Relaxed structures: F-43m CdS(110) on Pa-3 RuSe2(100)

3 cells of CdS(110) on 2 of RuSe2(100), with [001] along [010]; the film is strained by +1.6% and −4.2% in the plane and +0.8% along its normal. The learned potential PET-MAD placed the film on the substrate, for up to three pairs of terminations. DFT then relaxed up to 6 Å on each side of the interface, with the rest of the substrate held and the rest of the film rigid, and the same atoms of each slab alone.

The interface (33 Cd, 32 Ru, 33 S and 64 Se atoms), relaxed in r2SCAN+rVV10:
162
Lattice="5.9569 0 0 0 11.9137 0 0 0 60.48" pbc="T T F"
Se 5.226 0.703 7.795
Se 3.707 3.687 7.793
Se 5.226 6.66 7.795
Se 3.707 9.644 7.793
Ru 5.888 2.888 8.615
Ru 3.046 5.866 8.617
Ru 5.888 8.845 8.615
Ru 3.046 11.823 8.617
Se 2.259 2.216 9.125
Se 0.719 5.192 9.126
Se 2.259 8.173 9.125
Se 0.719 11.149 9.126
Se 5.238 2.257 10.761
Se 3.7 5.235 10.761
Se 5.238 8.213 10.761
Se 3.7 11.192 10.761
Ru 0.002 0.006 11.455
Ru 2.982 2.984 11.455
Ru 0.002 5.963 11.455
Ru 2.982 8.941 11.455
Se 2.253 0.734 12.173
Se 0.727 3.71 12.171
Se 2.253 6.691 12.173
Se 0.727 9.667 12.171
Se 5.243 0.714 13.726
Se 3.692 3.692 13.726
Se 5.243 6.671 13.726
Se 3.692 9.649 13.726
Ru 2.978 0 14.44
Ru 0 2.978 14.44
Ru 2.978 5.957 14.44
Ru 0 8.935 14.44
Se 2.264 2.265 15.154
Se 0.714 5.243 15.154
Se 2.264 8.221 15.154
Se 0.714 11.2 15.154
Se 5.243 2.265 16.704
Se 3.692 5.243 16.704
Se 5.243 8.221 16.704
Se 3.692 11.2 16.704
Ru 0 0 17.418
Ru 2.978 2.978 17.418
Ru 0 5.957 17.418
Ru 2.978 8.935 17.418
Se 2.264 0.714 18.132
Se 0.714 3.692 18.132
Se 2.264 6.671 18.132
Se 0.714 9.649 18.132
Se 5.243 0.714 19.683
Se 3.692 3.692 19.683
Se 5.243 6.671 19.683
Se 3.692 9.649 19.683
Ru 2.978 0 20.397
Ru 0 2.978 20.397
Ru 2.978 5.957 20.397
Ru 0 8.935 20.397
Se 2.264 2.265 21.111
Se 0.714 5.243 21.111
Se 2.264 8.221 21.111
Se 0.714 11.2 21.111
Se 5.243 2.265 22.661
Se 3.692 5.243 22.661
Se 5.243 8.221 22.661
Se 3.692 11.2 22.661
Ru 0 0 23.375
Ru 2.978 2.978 23.375
Ru 0 5.957 23.375
Ru 2.978 8.935 23.375
Se 2.264 0.714 24.089
Se 0.714 3.692 24.089
Se 2.264 6.671 24.089
Se 0.714 9.649 24.089
Se 5.24 0.702 25.64
Se 3.699 3.703 25.615
Se 5.242 6.683 25.642
Se 3.696 9.642 25.646
Ru 5.953 2.977 26.341
Ru 2.975 5.962 26.35
Ru 0.011 8.935 26.377
Ru 2.976 11.905 26.356
Se 2.255 2.233 26.997
Se 0.705 5.263 27.065
Se 2.27 8.235 27.08
Se 0.703 11.19 27.103
Se 5.229 2.229 28.589
Se 3.681 5.21 28.616
Se 5.272 8.193 28.693
Se 3.691 11.175 28.655
Ru 2.934 2.949 29.147
Ru 5.948 0.007 29.318
Ru 5.943 5.853 29.308
Ru 3.008 8.891 29.292
Se 2.202 0.754 29.947
Se 0.811 3.664 29.923
Se 2.179 6.679 29.963
Se 0.797 9.679 30.078
S 5.223 0.908 31.628
S 3.855 9.205 31.643
S 5.068 5.492 31.686
Cd 4.03 3.161 31.787
Cd 3.183 11.534 32.25
Cd 3.198 6.903 32.441
Cd 0.129 9.216 32.943
S 2.094 3.23 33.584
Cd 0.423 5.119 33.836
Cd 0.442 1.327 33.855
S 1.591 11.053 34.039
S 1.499 7.346 34.113
S 4.922 9.202 35.654
S 4.762 1.262 35.785
S 4.755 5.216 35.791
Cd 3.217 3.238 35.861
Cd 3.321 7.34 35.925
Cd 3.316 11.06 35.914
Cd 0.21 1.25 37.893
S 1.766 3.236 37.892
Cd 0.21 5.221 37.893
S 1.766 7.207 37.892
Cd 0.21 9.192 37.893
S 1.766 11.179 37.892
S 4.744 1.251 39.981
Cd 3.189 3.235 39.982
S 4.744 5.222 39.981
Cd 3.189 7.206 39.982
S 4.744 9.193 39.981
Cd 3.189 11.178 39.982
Cd 0.21 1.25 42.071
S 1.766 3.236 42.07
Cd 0.21 5.221 42.071
S 1.766 7.207 42.07
Cd 0.21 9.192 42.071
S 1.766 11.179 42.07
S 4.744 1.251 44.16
Cd 3.189 3.235 44.16
S 4.744 5.222 44.16
Cd 3.189 7.206 44.16
S 4.744 9.193 44.16
Cd 3.189 11.178 44.16
Cd 0.21 1.25 46.25
S 1.766 3.236 46.249
Cd 0.21 5.221 46.25
S 1.766 7.207 46.249
Cd 0.21 9.192 46.25
S 1.766 11.179 46.249
Cd 3.24 3.249 48.274
Cd 3.24 7.221 48.274
Cd 3.24 11.192 48.274
S 4.793 1.265 48.374
S 4.793 5.236 48.374
S 4.793 9.207 48.374
S 1.776 3.264 50.343
S 1.776 7.235 50.343
S 1.776 11.206 50.343
Cd 0.229 1.278 50.547
Cd 0.229 5.249 50.547
Cd 0.229 9.22 50.547
Cd 3.626 3.267 51.969
Cd 3.626 7.238 51.969
Cd 3.626 11.209 51.969
S 4.871 1.28 52.668
S 4.871 5.251 52.668
S 4.871 9.223 52.668

The strained slab of F-43m CdS(110) alone (33 Cd and 33 S atoms), relaxed in r2SCAN+rVV10:
66
Lattice="5.9569 0 0 0 11.9137 0 0 0 34.56" pbc="T T F"
S 4.869 1.261 6.684
S 4.869 5.232 6.684
S 4.869 9.203 6.684
Cd 3.624 3.247 7.381
Cd 3.624 7.218 7.381
Cd 3.624 11.189 7.381
Cd 0.226 1.258 8.804
Cd 0.226 5.23 8.804
Cd 0.226 9.201 8.804
S 1.774 3.244 9.008
S 1.774 7.216 9.008
S 1.774 11.187 9.008
S 4.791 1.246 10.978
S 4.791 5.217 10.978
S 4.791 9.188 10.978
Cd 3.238 3.23 11.075
Cd 3.238 7.201 11.075
Cd 3.238 11.173 11.075
Cd 0.208 1.23 13.102
S 1.764 3.217 13.101
Cd 0.208 5.201 13.102
S 1.764 7.188 13.101
Cd 0.208 9.173 13.102
S 1.764 11.159 13.101
S 4.742 1.231 15.19
Cd 3.187 3.216 15.191
S 4.742 5.202 15.19
Cd 3.187 7.187 15.191
S 4.742 9.174 15.19
Cd 3.187 11.158 15.191
Cd 0.208 1.23 17.28
S 1.764 3.217 17.279
Cd 0.208 5.201 17.28
S 1.764 7.188 17.279
Cd 0.208 9.173 17.28
S 1.764 11.159 17.279
S 4.742 1.231 19.369
Cd 3.187 3.216 19.37
S 4.742 5.202 19.369
Cd 3.187 7.187 19.37
S 4.742 9.174 19.369
Cd 3.187 11.158 19.37
Cd 0.208 1.23 21.459
S 1.764 3.217 21.458
Cd 0.208 5.201 21.459
S 1.764 7.188 21.458
Cd 0.208 9.173 21.459
S 1.764 11.159 21.458
Cd 3.238 3.23 23.483
Cd 3.238 7.201 23.483
Cd 3.238 11.172 23.483
S 4.791 1.246 23.583
S 4.791 5.217 23.583
S 4.791 9.188 23.583
S 1.774 3.244 25.552
S 1.774 7.216 25.552
S 1.774 11.187 25.552
Cd 0.227 1.258 25.756
Cd 0.227 5.229 25.756
Cd 0.227 9.201 25.756
Cd 3.624 3.247 27.178
Cd 3.624 7.218 27.178
Cd 3.624 11.19 27.178
S 4.869 1.261 27.876
S 4.869 5.232 27.876
S 4.869 9.203 27.876
